Relaxed structures from a DFT study of a Si dangling bond (backed by three Si, a model of the Pb1 centre) near the interface of SiO2 on Si(001)

They can include metastable forms and reference structures, such as a clean host or a free molecule. Learned potentials proposed many of the starting structures, and made any amorphous part.

A reaction's end (H7O86Si166, net moment 1 μB), relaxed in r2SCAN:
259
Lattice="12.1738 0 0 0 12.1738 0 -0.3008 0.1299 29.8115" pbc="T T T"
O 0.985 8.323 0.004
O 5.984 6.068 0.101
Si 9.478 11.247 0.092
O 3.753 1.53 0.187
Si 2.475 8.961 0.408
Si 2.248 0.95 0.535
O 10.585 10.138 0.469
Si 4.492 5.556 0.638
Si 11.746 7.673 0.634
Si 7.267 10.499 0.589
Si 5.27 1.959 0.657
Si 11.909 3.91 0.736
Si 7.475 6.606 0.667
H 4.989 11.448 0.696
Si 9.561 3.293 0.9
O 9.934 0.342 0.97
Si 2.338 10.998 1.688
Si 5.977 12.144 1.725
Si 3.531 7.347 1.823
Si 7.239 8.568 1.941
Si 10.96 9.435 1.93
Si 1.101 2.433 1.959
Si 8.423 4.968 2.046
Si 12.115 5.867 1.985
Si 4.834 3.744 2.075
Si 9.656 1.389 2.202
Si 5.338 8.015 3.238
Si 0.541 10.419 3.18
Si 4.151 11.563 3.189
Si 2.923 3.137 3.312
Si 1.779 6.643 3.261
Si 9.072 9.092 3.319
Si 7.779 0.654 3.372
Si 6.65 4.287 3.416
Si 10.26 5.558 3.39
Si 11.569 1.782 3.457
Si 3.545 1.231 4.584
Si 6.001 6.184 4.644
Si 1.142 8.549 4.552
Si 4.758 9.799 4.641
Si 8.434 10.956 4.646
Si 10.877 3.679 4.698
Si 2.372 4.916 4.721
Si 12.124 12.111 4.727
Si 7.201 2.451 4.753
Si 9.67 7.348 4.761
Si 1.774 0.613 6.028
Si 5.341 1.835 6.024
Si 0.526 4.306 6.048
Si 4.208 5.53 6.04
Si 11.535 7.972 6.025
Si 2.939 9.15 5.985
Si 6.603 10.366 6.012
Si 10.252 11.559 6.037
Si 9.058 3.059 6.063
Si 7.812 6.741 6.057
Si 9.667 1.226 7.395
Si 1.143 2.458 7.376
Si 4.786 3.679 7.383
Si 8.428 4.896 7.402
Si -0.068 6.134 7.395
Si 3.572 7.349 7.388
Si 7.212 8.559 7.412
Si 10.877 9.758 7.414
Si 2.36 10.966 7.385
Si 5.99 12.193 7.379
Si 7.824 0.637 8.737
Si 11.492 1.857 8.745
Si 2.962 3.078 8.74
Si 10.27 5.516 8.744
Si 4.176 11.573 8.75
Si 6.605 4.275 8.76
Si 1.756 6.723 8.754
Si 5.395 7.938 8.771
Si 9.046 9.144 8.775
Si 0.529 10.395 8.757
Si -0.074 0.053 10.119
Si 3.565 1.246 10.094
Si 7.235 2.459 10.116
Si 10.896 3.692 10.109
Si 2.376 4.896 10.117
Si 5.991 6.093 10.137
Si 9.639 7.3 10.134
Si 1.123 8.549 10.095
Si 4.788 9.765 10.12
Si 8.437 10.996 10.104
Si 5.394 1.846 11.45
Si 2.949 9.137 11.446
Si 1.748 0.66 11.484
Si 9.063 3.102 11.471
Si 0.569 4.275 11.475
Si 4.173 5.495 11.525
Si 7.818 6.678 11.513
Si 11.479 7.922 11.459
Si 6.612 10.395 11.467
Si 10.26 11.624 11.46
Si 9.681 1.296 12.826
Si -0.032 6.1 12.815
Si 7.19 8.548 12.794
Si 10.832 9.764 12.772
Si 2.334 10.961 12.773
Si 5.997 12.223 12.833
Si 1.188 2.482 12.896
Si 4.81 3.637 12.855
Si 8.447 4.864 12.925
Si 3.533 7.347 12.859
Si 8.992 9.196 14.127
Si 0.501 10.322 14.094
Si 4.142 11.552 14.138
Si 7.831 0.747 14.166
Si 11.498 1.901 14.217
Si 10.358 5.51 14.193
Si 5.375 7.978 14.174
Si 3.053 3.01 14.292
Si 6.58 4.225 14.287
Si 1.738 6.695 14.257
Si 9.723 7.4 15.446
Si 8.371 11.065 15.443
Si -0.098 12.151 15.423
Si 5.979 6.163 15.501
Si 3.593 1.101 15.636
Si 10.927 3.71 15.643
Si 2.508 4.889 15.608
Si 1.053 8.545 15.567
Si 4.776 9.782 15.56
Si 7.154 2.391 15.756
Si 7.946 6.59 16.664
Si 10.282 11.439 16.729
Si 1.776 0.104 16.814
Si 2.832 9.354 16.829
Si 6.445 10.926 16.788
Si 8.894 3.552 16.897
Si 0.686 4.322 16.934
Si 11.253 8.463 16.898
Si 5.542 1.048 17.008
Si 4.307 5.572 17.028
O 8.295 5.062 17.144
O 10.734 9.959 17.267
O 2.324 10.823 17.334
O 0.404 5.784 17.598
H 4.798 4.348 17.731
H 10.038 0.155 17.896
O 7.849 7.621 17.925
O 1.26 0.769 18.209
O 1.044 3.357 18.204
O 3.067 8.424 18.174
O 6.893 10.159 18.184
O 9.242 3.101 18.435
O 11.354 7.846 18.409
Si 4.144 7.301 18.665
Si 11.72 6.344 18.846
Si 7.031 8.676 18.827
O 10.379 5.469 18.991
O 5.537 8.079 18.973
Si 1.587 2.096 19.055
Si 4.613 1.349 19.209
O 3.199 2.189 19.243
Si 9.677 4.15 19.602
O 4.339 12.022 19.81
O 3.716 6.719 20.144
O 5.622 2.145 20.2
O 0.435 6.319 20.175
O 7.834 8.815 20.22
O 8.404 4.64 20.439
O 0.795 1.981 20.462
O 10.771 3.422 20.506
H 2.146 11.003 20.588
O 6.07 5.722 20.797
O 10.594 0.877 21.138
O 8.005 1.481 21.07
H 2.419 7.959 21.099
O 8.715 11.153 21.122
Si 3.474 11.39 21.056
Si 11.543 2.2 21.193
Si 4.708 6.358 21.398
Si 6.557 2.036 21.515
Si 7.272 4.929 21.529
Si 8.13 9.704 21.54
Si 9.111 0.448 21.644
Si 0.551 6.931 21.663
O 4.223 10.101 21.685
O 1.73 8.029 21.768
O 11.33 7.639 22.048
O 6.733 3.523 22.13
O 3.354 0.352 22.207
O 5.072 7.701 22.206
O 4.006 5.245 22.332
O 6.736 9.821 22.338
O 9.218 9.044 22.514
O 5.871 1.074 22.637
O 0.791 5.664 22.64
Si 5.246 9.26 22.599
O 11.783 2.65 22.728
O 7.782 5.85 22.762
Si 4.344 1.136 23.209
O 3.907 2.685 23.166
O 9.975 4.577 23.195
Si 10.409 8.236 23.218
O 9.023 0.542 23.26
Si 3.882 4.23 23.587
Si 11.002 3.515 23.853
Si 8.962 5.657 23.854
O 9.748 7.042 24.101
Si 1.083 5.302 24.179
O 11.312 9.143 24.217
O 4.984 9.425 24.198
O 2.461 4.491 24.297
O 11.291 0.236 24.456
Si 9.844 0.94 24.585
O 4.251 0.457 24.684
O 10.095 2.527 24.748
O -0.091 4.328 24.74
O 5.051 4.506 24.681
O 1.152 6.667 25.024
O 1.7 12 24.953
O 4.815 7.045 25.142
O 8.394 5.116 25.258
Si 5.441 8.502 25.455
O 7.069 8.489 25.599
Si 0.222 12.161 25.596
Si 11.194 9.376 25.826
Si 3.087 12.277 25.757
O 9.051 0.457 25.884
Si 4.953 5.609 25.865
O 9.599 9.421 26.077
O -0.235 10.751 26.292
Si 1.129 7.372 26.476
O 2.274 8.515 26.503
O 0.311 1.323 26.551
O 11.875 8.134 26.634
Si 8.088 9.256 26.609
O 2.906 1.388 26.737
Si 7.761 5.058 26.735
O 3.314 11.001 26.718
O 3.681 5.24 26.77
O 6.289 5.723 26.757
O 7.477 10.744 26.815
O 4.829 8.974 26.883
O 7.481 3.525 27.154
Si 8.3 12.087 27.184
Si 3.332 9.479 27.255
Si 1.55 1.923 27.457
O 1.748 3.543 27.62
O 1.387 6.201 27.586
O 7.296 1.014 27.794
Si 2.479 4.999 27.813
O 8.743 5.853 27.758
O 8.193 8.454 28.007
O 9.383 11.714 28.329
Si 7.288 2.515 28.393
Si 8.752 7.136 28.784
O 3.026 9.389 28.844
O 1.242 1.196 28.877
H -0.163 4.27 29.138
H 6.26 10.362 29.124
O 5.876 2.636 29.198
O 3.161 5.158 29.278
O 10.276 7.42 29.326
O 8.547 2.823 29.352
